Relaxed structures from a DFT study of As on N's site at the threading screw (c-type) dislocation in GaN (P63mc)

They can include metastable forms and reference structures, such as a clean host or a free molecule. Learned potentials proposed many of the starting structures, and made any amorphous part.

The defect in the dipole's cell (AsGa336N335, charge -2), relaxed in r2SCAN:
672
Lattice="17.5781 -19.2567 2.5678 20.6375 19.2567 -2.5087 0 0 10.3674" pbc="T T T"
N 15.376 13.306 -1.385
N 16.962 10.54 -1.326
N 23.317 10.542 -1.302
N 24.899 13.313 -1.303
N 20.136 10.553 -1.235
N 18.546 13.313 -1.193
N 21.726 13.312 -1.168
N 20.123 16.076 -0.971
N 23.299 16.081 -1.008
Ga 13.746 8.707 -0.896
Ga 26.536 8.683 -0.907
Ga 15.343 11.463 -0.787
Ga 24.942 5.925 -0.656
Ga 16.935 8.711 -0.664
Ga 23.343 8.7 -0.658
Ga 24.932 11.454 -0.741
Ga 15.332 5.959 -0.633
Ga 20.132 8.72 -0.58
Ga 18.535 11.463 -0.613
Ga 21.738 11.457 -0.597
Ga 16.932 14.216 -0.58
Ga 18.524 5.973 -0.478
Ga 21.717 5.984 -0.476
Ga 20.13 14.207 -0.472
Ga 23.326 14.209 -0.522
N 4.27 3.239 -0.269
Ga 16.918 3.22 -0.293
Ga 23.191 3.248 -0.251
Ga 18.518 16.958 -0.277
Ga 20.076 3.231 -0.225
N 32.889 3.229 -0.164
Ga 21.709 16.957 -0.25
Ga 12.19 0.462 0.032
Ga 15.367 0.47 0.015
Ga 18.54 0.472 0.045
Ga 21.697 0.476 0.078
Ga 24.834 0.46 0.108
N 7.505 3.229 0.056
N 9.264 0.385 0.235
Ga 2.653 2.283 0.204
As 29.165 3.124 0.204
Ga 16.997 -2.282 0.346
Ga 20.177 -2.284 0.348
Ga 31.311 2.191 0.319
Ga 5.839 2.28 0.342
Ga 34.502 2.267 0.278
Ga 23.359 -2.293 0.449
N 31.254 6.038 0.358
Ga 13.818 -2.283 0.49
N 9.055 5.952 0.512
N 28.222 -3.197 0.557
Ga 32.865 5.031 0.72
N 10.619 8.706 0.717
N 29.646 8.748 0.681
N 29.79 -5.957 0.835
Ga 24.947 -5.069 0.843
N 8.947 -3.151 0.766
Ga 26.483 -2.363 0.764
N 10.736 3.217 0.819
N 7.429 -5.935 0.902
Ga 12.241 -5.025 0.898
Ga 10.63 -2.249 0.935
Ga 9.052 2.381 0.877
Ga 7.399 5.03 0.874
N 27.981 6.032 0.875
N 12.215 5.95 0.991
N 26.454 8.751 1.048
Ga 10.648 -7.776 1.11
Ga 26.566 -7.789 1.114
N 13.787 8.702 1.06
Ga 28.146 -5.01 1.239
N 31.366 -3.157 1.153
Ga 29.688 5.169 1.224
Ga 8.987 7.781 1.165
N 15.388 11.443 1.167
N 24.89 11.497 1.214
Ga 9.06 -4.994 1.347
N 5.816 -3.175 1.302
N 15.357 5.928 1.323
N 24.874 5.942 1.302
N 16.955 8.692 1.29
N 23.306 8.713 1.297
N 18.551 11.464 1.34
Ga 10.58 5.026 1.404
N 20.128 8.708 1.373
N 21.725 11.473 1.357
N 16.978 14.223 1.373
N 23.31 14.247 1.433
Ga 7.477 -7.789 1.475
Ga 29.738 -7.783 1.472
N 34.519 -3.169 1.495
N 13.782 3.143 1.46
N 26.321 3.135 1.465
N 18.53 5.94 1.477
N 21.702 5.953 1.479
Ga 28.089 7.827 1.502
N 20.143 14.229 1.481
Ga 29.702 -2.216 1.581
Ga 12.16 7.793 1.557
Ga 31.321 -5.022 1.698
N 7.163 -0.383 1.651
N 16.939 3.174 1.664
N 20.095 3.187 1.73
N 23.225 3.192 1.703
Ga 13.752 10.545 1.667
Ga 26.514 10.565 1.701
N 18.562 16.986 1.676
N 21.725 16.994 1.704
Ga 5.877 -5.045 1.77
N 1.038 -0.418 1.82
N 4.174 -0.4 1.787
N 32.869 -0.369 1.788
Ga 26.502 5.023 1.826
Ga 15.366 13.264 1.847
Ga 7.397 -2.264 1.877
N 36.081 -0.416 1.865
N 28.138 0.239 1.884
Ga 13.742 5.033 1.891
Ga 15.339 7.79 1.861
Ga 24.927 7.793 1.851
Ga 16.946 10.533 1.904
Ga 23.334 10.548 1.926
Ga 24.928 13.31 1.925
N 12.239 0.293 1.988
N 15.395 0.4 1.971
N 18.56 0.422 2.001
N 21.731 0.423 2.037
Ga 27.89 2.158 2.043
Ga 18.536 7.796 2.02
Ga 21.73 7.805 2.023
Ga 20.137 10.547 1.995
Ga 18.542 13.288 2.035
Ga 32.892 -2.276 2.119
N 29.502 -0.301 2.138
N 24.917 0.407 2.083
Ga 12.218 2.22 2.069
Ga 16.934 5.048 2.128
Ga 23.312 5.062 2.135
Ga 21.736 13.294 2.06
N 15.452 -16.019 2.225
N 18.646 -16.021 2.21
Ga 4.253 -2.29 2.171
N 2.644 2.344 2.158
N 34.498 2.348 2.227
Ga 20.125 5.056 2.203
Ga 23.328 16.048 2.219
N 17.006 -2.333 2.3
N 20.19 -2.329 2.305
Ga 8.802 0.334 2.304
Ga 15.359 2.291 2.345
N 5.818 2.372 2.29
Ga 20.135 16.036 2.256
N 13.829 -2.358 2.441
N 23.39 -2.339 2.412
Ga 18.526 2.303 2.441
Ga 24.82 2.306 2.396
N 31.274 2.481 2.38
N 17.029 -13.281 2.453
N 20.232 -13.284 2.488
N 18.61 -5.07 2.502
Ga 21.685 2.306 2.468
N 13.816 -13.275 2.563
N 15.423 -10.541 2.643
N 18.624 -10.545 2.587
N 17.02 -7.807 2.621
N 20.216 -7.809 2.626
N 15.421 -5.072 2.585
N 21.803 -5.071 2.572
Ga 2.61 0.455 2.562
Ga 5.721 0.466 2.571
Ga 34.48 0.453 2.603
Ga 37.665 0.451 2.618
Ga 31.325 0.605 2.56
Ga 17.046 -16.975 2.747
N 23.437 -13.29 2.688
N 21.824 -10.55 2.685
N 26.608 -2.412 2.726
Ga 16.988 -0.451 2.729
N 32.872 5.124 2.671
N 13.827 -7.798 2.771
N 23.41 -7.814 2.782
N 12.232 -5.087 2.85
N 24.991 -5.079 2.801
Ga 13.834 -0.458 2.767
Ga 20.156 -0.449 2.753
Ga 23.331 -0.446 2.81
N 8.966 2.261 2.83
N 7.429 5.056 2.827
N 25.02 -10.553 2.931
N 12.229 -10.501 2.851
N 10.675 -2.424 2.894
Ga 26.513 -0.5 2.879
Ga 18.622 -14.222 3.022
Ga 18.605 -3.202 3.007
Ga 4.217 3.209 2.957
Ga 15.431 -14.221 3.05
Ga 21.804 -14.223 3.132
N 10.61 -7.764 3.067
N 26.601 -7.805 3.07
Ga 15.438 -3.206 3.078
Ga 21.787 -3.197 3.066
Ga 10.712 -0.539 3.11
Ga 32.913 3.227 3.05
N 9.033 7.767 3.123
Ga 17.027 -11.469 3.201
Ga 20.209 -11.468 3.227
Ga 17.027 -5.959 3.208
Ga 20.203 -5.955 3.205
N 28.196 -5.072 3.198
N 29.635 5.172 3.151
Ga 13.839 -11.464 3.325
Ga 15.437 -8.716 3.318
Ga 18.617 -8.713 3.251
Ga 21.796 -8.714 3.337
N 9.007 -4.993 3.308
Ga 24.964 -3.202 3.293
Ga 7.384 3.176 3.268
Ga 23.389 -11.47 3.407
N 7.426 -7.752 3.433
N 29.783 -7.797 3.43
Ga 13.857 -5.966 3.374
Ga 23.376 -5.958 3.357
Ga 12.299 -3.241 3.363
N 10.626 4.971 3.366
Ga 12.251 -8.686 3.534
N 29.909 -2.496 3.523
N 12.201 7.756 3.515
N 28.055 7.828 3.462
Ga 10.668 -11.424 3.601
Ga 24.974 -8.713 3.564
N 31.414 -5.09 3.646
Ga 31.32 5.999 3.583
N 13.785 10.534 3.623
Ga 26.552 -5.955 3.655
Ga 10.654 -5.936 3.708
N 5.843 -4.985 3.729
Ga 29.697 3.301 3.663
Ga 8.98 5.928 3.737
N 26.482 10.568 3.658
Ga 28.167 -3.236 3.791
N 7.431 -2.177 3.837
N 13.788 4.989 3.848
N 26.449 5.015 3.791
N 15.37 7.769 3.817
N 24.893 7.789 3.81
N 15.378 13.3 3.799
Ga 9.062 -8.695 3.866
Ga 28.149 -8.709 3.897
N 27.984 2.276 3.935
Ga 10.571 8.707 3.944
Ga 29.704 8.722 3.912
N 16.962 10.537 3.858
N 20.137 10.549 3.949
N 23.313 10.552 3.882
N 24.897 13.322 3.881
Ga 9.079 -3.172 3.971
N 12.237 2.175 4.014
Ga 10.564 3.14 4.013
N 18.545 7.783 3.973
N 21.718 7.794 3.976
N 18.551 13.306 3.989
N 21.726 13.313 4.015
Ga 29.742 -5.96 4.065
Ga 7.476 -5.938 4.129
N 32.991 -2.269 4.066
N 4.262 -2.24 4.127
N 16.954 5.017 4.082
N 23.291 5.041 4.088
Ga 28.081 5.988 4.092
Ga 29.747 -0.675 4.155
N 20.124 5.03 4.156
Ga 12.149 5.938 4.218
N 20.13 16.072 4.212
N 23.302 16.083 4.176
N 15.367 2.249 4.298
N 24.845 2.288 4.335
Ga 13.745 8.708 4.288
Ga 26.518 8.725 4.286
Ga 31.386 -3.296 4.405
N 18.533 2.267 4.393
N 21.694 2.272 4.417
Ga 15.343 11.459 4.398
Ga 24.926 11.468 4.445
Ga 5.899 -3.186 4.527
N 2.667 0.496 4.514
N 5.862 0.53 4.503
N 31.388 0.469 4.512
Ga 24.931 5.964 4.537
Ga 16.936 8.708 4.52
Ga 23.335 8.712 4.527
N 34.549 0.484 4.554
N 37.708 0.487 4.571
Ga 15.335 5.957 4.551
Ga 20.133 8.716 4.604
Ga 18.536 11.458 4.571
Ga 21.735 11.46 4.587
Ga 16.937 14.205 4.603
N 17.044 -16.921 4.7
Ga 34.527 -3.226 4.718
N 13.77 -0.507 4.722
N 16.962 -0.488 4.682
N 20.137 -0.485 4.705
Ga 13.732 3.205 4.683
Ga 26.512 3.226 4.687
Ga 18.531 5.968 4.707
Ga 21.726 5.977 4.711
Ga 20.131 14.205 4.712
Ga 23.324 14.213 4.663
N 23.291 -0.486 4.757
N 26.417 -0.453 4.815
Ga 7.514 -0.411 4.891
N 4.278 3.241 4.913
Ga 16.935 3.219 4.891
Ga 23.299 3.242 4.919
Ga 18.526 16.95 4.907
Ga 21.712 16.956 4.934
N 15.431 -14.168 5.004
N 18.626 -14.174 4.975
N 15.389 -3.225 5.033
N 18.591 -3.226 4.96
N 21.793 -3.226 5.022
Ga 1.076 -0.469 5.049
Ga 4.27 -0.459 5.021
Ga 32.932 -0.491 4.995
Ga 28.053 0.572 5.035
Ga 20.119 3.228 4.959
N 33.011 3.26 4.988
N 21.816 -14.17 5.086
Ga 36.113 -0.479 5.091
N 10.467 -0.408 5.088
N 17.023 -11.434 5.153
N 20.221 -11.438 5.18
N 18.617 -8.7 5.204
N 17.007 -5.961 5.161
N 20.209 -5.965 5.158
N 25.011 -3.204 5.245
Ga 12.194 0.463 5.215
Ga 15.374 0.47 5.199
Ga 18.553 0.473 5.23
N 7.509 3.231 5.239
N 13.825 -11.418 5.279
N 15.416 -8.691 5.271
N 21.818 -8.705 5.29
N 23.415 -5.963 5.311
N 13.802 -5.947 5.328
N 12.166 -3.202 5.325
Ga 21.721 0.48 5.266
Ga 24.867 0.513 5.271
Ga 15.451 -16.052 5.449
Ga 18.626 -16.051 5.437
N 23.418 -11.45 5.361
N 9.267 0.386 5.418
Ga 2.664 2.283 5.387
N 12.214 -8.668 5.487
N 25.017 -8.717 5.52
Ga 17.002 -2.28 5.53
Ga 20.186 -2.278 5.533
Ga 5.844 2.281 5.525
Ga 31.442 2.264 5.546
Ga 34.562 2.273 5.451
N 30 3.423 5.486
N 31.344 6.093 5.517
N 10.628 -11.397 5.551
N 26.613 -5.954 5.612
Ga 23.371 -2.26 5.646
Ga 17.028 -13.298 5.682
Ga 20.207 -13.296 5.718
N 10.592 -5.926 5.667
Ga 18.61 -5.033 5.733
N 28.226 -3.16 5.744
Ga 13.821 -2.282 5.673
N 9.056 5.954 5.696
Ga 13.849 -13.288 5.792
Ga 18.618 -10.543 5.818
N 9.021 -8.685 5.824
Ga 15.429 -5.031 5.816
Ga 21.794 -5.027 5.802
Ga 23.385 -13.302 5.915
Ga 15.438 -10.539 5.873
Ga 21.8 -10.543 5.915
N 28.195 -8.723 5.854
Ga 17.026 -7.787 5.852
Ga 20.208 -7.786 5.857
N 8.949 -3.147 5.95
Ga 26.563 -2.163 5.92
Ga 32.913 5.033 5.889
N 10.619 8.71 5.9
N 29.659 8.736 5.871
Ga 13.845 -7.778 6.002
Ga 23.392 -7.782 6.011
N 29.782 -5.945 6.023
Ga 24.978 -5.001 6.026
N 10.739 3.218 6.003
N 28.047 5.957 6.043
Ga 12.257 -10.519 6.078
N 7.43 -5.926 6.086
Ga 12.243 -5.022 6.082
Ga 10.633 -2.247 6.118
Ga 9.055 2.382 6.06
Ga 7.401 5.031 6.058
Ga 24.981 -10.55 6.16
Ga 29.797 5.139 6.24
N 12.216 5.952 6.174
N 13.786 8.706 6.244
N 26.485 8.72 6.242
Ga 10.652 -7.768 6.295
Ga 26.565 -7.773 6.298
N 31.384 -3.17 6.338
Ga 8.988 7.783 6.349
Ga 28.14 -4.981 6.426
N 15.387 11.445 6.351
N 24.9 11.486 6.4
Ga 9.062 -4.99 6.531
N 5.818 -3.172 6.486
N 15.36 5.928 6.507
N 24.913 5.921 6.496
N 16.957 8.692 6.474
N 23.319 8.703 6.483
N 18.553 11.461 6.524
N 21.73 11.469 6.542
N 13.786 3.144 6.643
N 26.46 3.089 6.636
Ga 10.581 5.028 6.588
N 20.134 8.705 6.557
N 16.979 14.218 6.557
N 23.313 14.243 6.618
Ga 7.477 -7.777 6.659
Ga 29.734 -7.777 6.656
N 34.537 -3.186 6.674
N 18.536 5.939 6.661
N 21.716 5.946 6.664
Ga 12.16 7.795 6.74
Ga 28.121 7.769 6.695
N 20.143 14.228 6.666
Ga 29.728 -2.202 6.754
N 7.167 -0.381 6.835
N 16.946 3.173 6.846
Ga 13.749 10.549 6.849
Ga 31.323 -5.027 6.884
N 28.258 0.321 6.931
N 20.115 3.185 6.91
N 23.279 3.18 6.867
Ga 26.526 10.546 6.886
N 18.557 16.986 6.862
N 21.723 16.994 6.889
Ga 5.877 -5.04 6.955
N 1.047 -0.421 7.004
N 4.178 -0.4 6.971
N 32.929 -0.413 6.958
N 36.103 -0.426 7.048
Ga 26.543 4.969 7.026
Ga 15.34 7.792 7.044
Ga 24.942 7.775 7.039
Ga 15.362 13.266 7.03
Ga 7.399 -2.262 7.061
Ga 13.743 5.034 7.074
Ga 16.946 10.533 7.088
Ga 23.339 10.541 7.111
Ga 24.931 13.304 7.109
N 12.241 0.293 7.17
N 15.397 0.4 7.154
N 18.563 0.422 7.184
N 21.732 0.423 7.221
N 24.893 0.391 7.218
Ga 18.539 7.796 7.203
Ga 21.737 7.8 7.206
Ga 20.14 10.544 7.179
Ga 18.543 13.286 7.22
Ga 21.737 13.292 7.245
Ga 32.916 -2.304 7.299
N 29.552 -0.286 7.284
Ga 12.22 2.221 7.252
N 2.656 2.343 7.342
Ga 16.937 5.049 7.311
Ga 23.329 5.047 7.317
N 15.499 -16.012 7.4
N 18.664 -16.018 7.39
Ga 4.254 -2.289 7.355
N 34.577 2.332 7.411
Ga 20.133 5.054 7.386
Ga 20.132 16.036 7.441
Ga 23.326 16.047 7.403
N 17.008 -2.331 7.483
N 20.193 -2.328 7.488
Ga 8.805 0.335 7.488
Ga 27.968 2.15 7.533
Ga 15.363 2.292 7.527
N 5.823 2.372 7.474
N 31.553 2.361 7.497
N 17.044 -13.276 7.635
N 13.83 -2.357 7.624
N 23.387 -2.334 7.6
Ga 18.536 2.303 7.621
Ga 21.713 2.307 7.645
Ga 24.875 2.28 7.589
N 13.852 -13.259 7.746
N 20.239 -13.28 7.671
N 18.613 -5.068 7.686
Ga 2.615 0.455 7.746
Ga 31.382 0.513 7.711
N 15.434 -10.533 7.825
N 18.629 -10.541 7.77
N 17.024 -7.803 7.804
N 20.219 -7.806 7.809
N 15.423 -5.069 7.768
N 21.805 -5.069 7.755
Ga 34.507 0.441 7.783
Ga 37.676 0.448 7.801
Ga 5.724 0.467 7.755
Ga 17.072 -16.976 7.928
N 23.44 -13.287 7.872
N 21.828 -10.545 7.868
N 26.626 -2.264 7.88
Ga 16.989 -0.45 7.912
Ga 20.157 -0.447 7.937
N 32.913 5.106 7.853
N 12.246 -10.483 8.031
N 13.833 -7.791 7.953
N 23.416 -7.801 7.964
N 12.232 -5.087 8.034
N 25.006 -5.046 7.974
Ga 13.835 -0.458 7.95
Ga 23.332 -0.442 7.997
N 8.969 2.262 8.014
N 7.431 5.056 8.011
N 25.022 -10.548 8.115
N 10.676 -2.423 8.078
Ga 4.223 3.208 8.141
Ga 29.896 3.198 8.05
Ga 15.453 -14.218 8.231
Ga 18.632 -14.22 8.204
Ga 18.607 -3.2 8.19
Ga 26.524 -0.282 8.159
Ga 33.034 3.224 8.25
N 29.76 5.134 8.215
Ga 21.809 -14.222 8.316
N 10.611 -7.764 8.253
N 26.601 -7.793 8.254
Ga 15.44 -3.204 8.261
Ga 21.79 -3.196 8.253
Ga 10.714 -0.539 8.294
N 9.035 7.765 8.306
Ga 17.034 -11.466 8.383
Ga 20.214 -11.465 8.41
Ga 18.621 -8.711 8.434
Ga 17.029 -5.957 8.391
Ga 20.206 -5.953 8.389
N 28.187 -5.04 8.383
Ga 13.851 -11.454 8.505
Ga 15.442 -8.711 8.501
Ga 21.801 -8.707 8.518
Ga 23.391 -5.939 8.533
N 9.007 -4.993 8.492
Ga 12.299 -3.241 8.547
Ga 25.006 -3.148 8.451
Ga 7.386 3.176 8.452
N 10.627 4.97 8.549
Ga 23.392 -11.467 8.59
N 7.429 -7.758 8.617
N 29.78 -7.788 8.613
Ga 13.86 -5.961 8.557
Ga 12.258 -8.676 8.717
Ga 24.976 -8.707 8.746
N 29.907 -2.479 8.697
N 28.075 7.739 8.65
N 12.202 7.755 8.698
Ga 10.696 -11.406 8.795
Ga 26.551 -5.939 8.837
N 31.41 -5.085 8.832
Ga 31.345 5.987 8.758
N 13.789 10.532 8.806
N 26.491 10.539 8.841
Ga 10.653 -5.936 8.892
N 5.844 -4.987 8.913
Ga 8.981 5.927 8.921
Ga 28.154 -3.183 8.954
N 7.43 -2.177 9.021
N 26.461 4.913 8.991
N 13.786 4.989 9.031
N 15.37 7.77 9
N 24.901 7.759 8.995
Ga 9.062 -8.703 9.051
Ga 28.148 -8.704 9.079
N 27.123 1.519 9.096
Ga 10.573 8.703 9.128
Ga 29.702 8.695 9.09
Ga 29.734 -5.945 9.244
Ga 9.078 -3.173 9.155
N 12.232 2.175 9.197
Ga 10.561 3.139 9.195
N 18.543 7.787 9.156
N 21.716 7.798 9.158
Ga 7.477 -5.942 9.313
N 32.991 -2.285 9.25
N 4.26 -2.24 9.311
Ga 29.714 -0.651 9.314
N 16.949 5.018 9.265
N 20.114 5.034 9.34
N 23.273 5.038 9.269
Ga 28.145 5.85 9.274
Ga 12.149 5.938 9.402
N 15.356 2.248 9.48
N 24.632 2.236 9.532
Ga 31.373 -3.287 9.583
N 18.504 2.264 9.572
N 21.618 2.263 9.593
Ga 5.898 -3.187 9.711
N 31.36 0.401 9.673
N 2.66 0.496 9.699
N 5.858 0.53 9.687
N 34.521 0.48 9.74
N 37.695 0.488 9.756
N 17.074 -16.926 9.883
Ga 34.525 -3.231 9.905
N 13.764 -0.509 9.906
N 16.953 -0.491 9.866
N 20.117 -0.493 9.889
N 23.249 -0.517 9.949
Ga 26.359 3.071 9.879
Ga 13.725 3.205 9.866
N 18.582 -3.23 10.144
Ga 7.511 -0.411 10.076
N 15.451 -14.171 10.189
N 18.634 -14.176 10.159
N 15.385 -3.227 10.216
N 21.772 -3.244 10.207
N 26.258 -0.735 10.157
Ga 1.068 -0.467 10.233
Ga 4.266 -0.458 10.205
Ga 32.914 -0.512 10.184
N 21.819 -14.171 10.269
N 17.027 -11.434 10.337
N 17.003 -5.963 10.345
N 20.2 -5.972 10.342
Ga 36.098 -0.475 10.275
N 10.464 -0.41 10.273
Ga 27.878 0.257 10.328
N 20.22 -11.442 10.363
N 18.615 -8.703 10.387
N 24.948 -3.315 10.407
N 23.418 -11.454 10.545
N 13.833 -11.416 10.461
N 15.416 -8.691 10.455
N 21.81 -8.718 10.472
N 23.391 -6.001 10.488
N 13.801 -5.947 10.512
N 12.163 -3.205 10.509
Ga 15.495 -16.054 10.637
Ga 18.641 -16.051 10.623
N 10.651 -11.401 10.747
N 12.216 -8.667 10.672
N 25.015 -8.726 10.703
N 26.61 -5.974 10.798
Ga 17.039 -13.296 10.866
Ga 20.211 -13.298 10.902
N 10.59 -5.932 10.851
Ga 18.606 -5.035 10.916
Ga 13.87 -13.283 10.972
Ga 18.619 -10.543 11.002
N 9.019 -8.704 11.007
N 28.199 -8.73 11.037
Ga 17.025 -7.787 11.036
Ga 20.205 -7.792 11.04
Ga 15.427 -5.032 11
Ga 21.786 -5.042 10.984
Ga 23.386 -13.304 11.098
Ga 21.797 -10.55 11.098
Ga 15.443 -10.537 11.056
Ga 13.845 -7.776 11.187
Ga 23.381 -7.806 11.194
Ga 24.981 -10.556 11.343
Ga 12.268 -10.515 11.265
